Relaxed crystal structures

CaMgCu2P2 (P-3m1), relaxed in r2SCAN+rVV10:
{"group": "P-3m1", "cell": {"a": 3.956, "c": 7.301}, "sites": [["Ca", "1a", 0, 0, 0], ["Mg", "1b", 0, 0, 0.5], ["Cu", "2d", "1/3", "2/3", 0.2867], ["P", "2d", "1/3", "2/3", 0.7371]]}

Cu3SCl (P3m1), no spin, relaxed in r2SCAN+rVV10:
{"group": "P3m1", "cell": {"a": 5.171, "c": 5.15}, "sites": [["Cu", "3d", 0.5015, 0.4985, 0.5], ["S", "1b", "1/3", "2/3", 0.209], ["Cl", "1c", "2/3", "1/3", 0.8154]]}

Cs2Cu3O2Br (P-3m1), relaxed in r2SCAN+rVV10:
{"group": "P-3m1", "cell": {"a": 5.025, "c": 19.867}, "sites": [["Cu", "3e", 0.5, 0, 0], ["Cu", "3f", 0.5, 0, 0.5], ["O", "2d", "1/3", "2/3", 0.9435], ["O", "2d", "1/3", "2/3", 0.4436], ["Cs", "2c", 0, 0, 0.1393], ["Cs", "2c", 0, 0, 0.3581], ["Br", "2d", "1/3", "2/3", 0.2476]]}

Cs2Cu3Au3S4 (P-3m1), relaxed in r2SCAN+rVV10:
{"group": "P-3m1", "cell": {"a": 5.882, "c": 10.709}, "sites": [["Cu", "3e", 0.5, 0, 0], ["Au", "3f", 0.5, 0, 0.5], ["Cs", "2c", 0, 0, 0.2464], ["S", "2d", "1/3", "2/3", 0.8771], ["S", "2d", "1/3", "2/3", 0.3489]]}

Cs2Cu3Au3S4 (P-3m1), relaxed in r2SCAN+rVV10:
{"group": "P-3m1", "cell": {"a": 11.42, "c": 5.731}, "sites": [["Cs", "1a", 0, 0, 0], ["Cs", "3e", 0.5, 0, 0], ["Cu", "6h", 0.2359, 0, 0.5], ["Au", "6i", 0.243, 0.757, 0.5247], ["S", "6i", 0.1587, 0.8413, 0.2408], ["S", "2d", "1/3", "2/3", 0.7874]]}

TlCu3O2 (P-3m1), relaxed in r2SCAN+rVV10:
{"group": "P-3m1", "cell": {"a": 5.361, "c": 3.655}, "sites": [["Tl", "1a", 0, 0, 0], ["Cu", "3f", 0.5, 0, 0.5], ["O", "2d", "1/3", "2/3", 0.236]]}

Cs2Cu3Au3S4 (Cm), relaxed in r2SCAN+rVV10:
{"group": "Cm", "cell": {"a": 16.057, "b": 3.925, "c": 9.32, "beta": 116.06}, "sites": [["Cs", "2a", 0.1404, 0, 0.0471], ["Cs", "2a", 0.8697, 0, 0.9926], ["Cu", "2a", 0.0778, 0, 0.4226], ["Cu", "2a", 0.9269, 0, 0.6009], ["Au", "2a", 0.3093, 0, 0.6547], ["Au", "2a", 0.7068, 0, 0.4036], ["Au", "2a", 0.4364, 0, 0.3781], ["Cu", "2a", 0.5904, 0, 0.6595], ["S", "2a", 0.1714, 0, 0.6911], ["S", "2a", 0.8299, 0, 0.3332], ["S", "2a", 0.4767, 0, 0.7513], ["S", "2a", 0.5432, 0, 0.2614]]}

Cs2Cu3Au3S4 (P-1), relaxed in r2SCAN+rVV10:
{"group": "P-1", "cell": {"a": 5.65, "b": 9.937, "c": 5.78, "alpha": 90.33, "beta": 89.17, "gamma": 84.89}, "sites": [["Cs", "1d", 0.5, 0, 0], ["Cs", "1c", 0, 0.5, 0], ["Cu", "1b", 0, 0, 0.5], ["Au", "1h", 0.5, 0.5, 0.5], ["Cu", "2i", 0.7458, 0.2401, 0.4938], ["Au", "2i", 0.2452, 0.2364, 0.4887], ["S", "2i", 0.9787, 0.1582, 0.7598], ["S", "2i", 0.513, 0.3247, 0.2288]]}
